Relaxed surfaces of SnCaK2O4 (P2/c)

Miller indices refer to the conventional cell with roughly a = 6.4 Å, b = 6.7 Å, c = 5.8 Å, beta = 107.5°. A slab's termination, or an adsorbate's site, needn't be the most stable one. Unless it was free, the lattice is the bulk crystal's, which may come from another functional.

A (10-1) slab with H added as an adsorbate (4 Ca, 1 H, 8 K, 16 O and 4 Sn atoms, net moment 1 μB), relaxed in RPBE with the first 16 atoms held:
33
Lattice="6.9193 0 0 0 7.4158 0 0 0 23.7469" pbc="T T F"
K 0.86 6.035 6.262
O 6.319 3.655 6.526
K 4.28 6.216 6.652
O 2.407 0.926 6.867
Ca 4.361 2.413 6.933
O 2.456 3.831 6.851
Sn 0.927 2.395 7.062
O 6.238 0.775 7.204
O 4.53 2.219 9.239
O 0.769 2.276 9.157
K 6.103 4.527 9.305
Sn 6.055 0.727 9.355
Ca 2.615 0.757 9.372
K 2.6 4.581 9.389
O 4.49 6.704 9.41
O 0.752 6.691 9.713
O 6.171 0.731 11.539
O 2.437 0.71 11.799
K 0.819 2.894 11.949
Sn 0.884 6.705 11.859
Ca 4.303 6.651 11.898
K 4.337 2.81 11.962
O 2.393 5.181 12.004
O 6.185 5.194 12.189
O 0.763 6.714 14.057
Ca 2.501 4.978 14.294
Sn 6.177 5.245 14.331
O 4.387 6.452 14.319
O 0.595 3.64 14.607
K 2.502 1.098 14.775
O 3.996 3.179 14.753
K 6.025 1.321 14.995
H 4.491 3.593 15.482

A (10-1) slab with H added as an adsorbate (4 Ca, 1 H, 8 K, 16 O and 4 Sn atoms, net moment 1 μB), relaxed in RPBE with the first 16 atoms held:
33
Lattice="6.9193 0 0 0 7.4158 0 0 0 23.7469" pbc="T T F"
K 0.86 6.035 6.262
O 6.319 3.655 6.526
K 4.28 6.216 6.652
O 2.407 0.926 6.867
Ca 4.361 2.413 6.933
O 2.456 3.831 6.851
Sn 0.927 2.395 7.062
O 6.238 0.775 7.204
O 4.53 2.219 9.239
O 0.769 2.276 9.157
K 6.103 4.527 9.305
Sn 6.055 0.727 9.355
Ca 2.615 0.757 9.372
K 2.6 4.581 9.389
O 4.49 6.704 9.41
O 0.752 6.691 9.713
O 6.168 0.733 11.539
O 2.439 0.725 11.785
K 4.327 2.848 11.893
K 0.85 2.894 11.861
Sn 0.882 6.709 11.892
Ca 4.314 6.684 11.888
O 2.429 5.222 12.002
O 6.176 5.169 12.186
O 0.731 6.676 14.044
Sn 6.248 4.897 14.304
Ca 2.584 5.049 14.291
O 4.51 3.699 14.426
O 4.048 6.938 14.533
O 0.83 3.54 14.559
K 2.409 1.44 14.691
K 6.008 1.434 14.975
H 4.65 6.524 15.179

A (10-1) slab (4 Ca, 8 K, 16 O and 4 Sn atoms), relaxed in RPBE with the first 16 atoms held:
32
Lattice="6.9193 0 0 0 7.4158 0 0 0 23.7469" pbc="T T F"
K 0.86 6.035 6.262
O 6.319 3.655 6.526
K 4.28 6.216 6.652
O 2.407 0.926 6.867
Ca 4.361 2.413 6.933
O 2.456 3.831 6.851
Sn 0.927 2.395 7.062
O 6.238 0.775 7.204
O 4.53 2.219 9.239
O 0.769 2.276 9.157
K 6.103 4.527 9.305
Sn 6.055 0.727 9.355
Ca 2.615 0.757 9.372
K 2.6 4.581 9.389
O 4.49 6.704 9.41
O 0.752 6.691 9.713
O 6.168 0.727 11.534
O 2.431 0.715 11.836
K 4.321 2.839 11.86
K 0.817 2.892 11.943
Sn 0.865 6.692 11.893
Ca 4.305 6.663 11.877
O 2.39 5.201 12.012
O 6.152 5.144 12.093
O 0.684 6.648 14.046
Sn 5.994 5.028 14.188
Ca 2.561 5.009 14.319
O 4.467 3.591 14.4
O 4.515 6.497 14.383
K 2.639 1.205 14.597
O 0.604 3.769 14.728
K 6.06 1.39 14.991
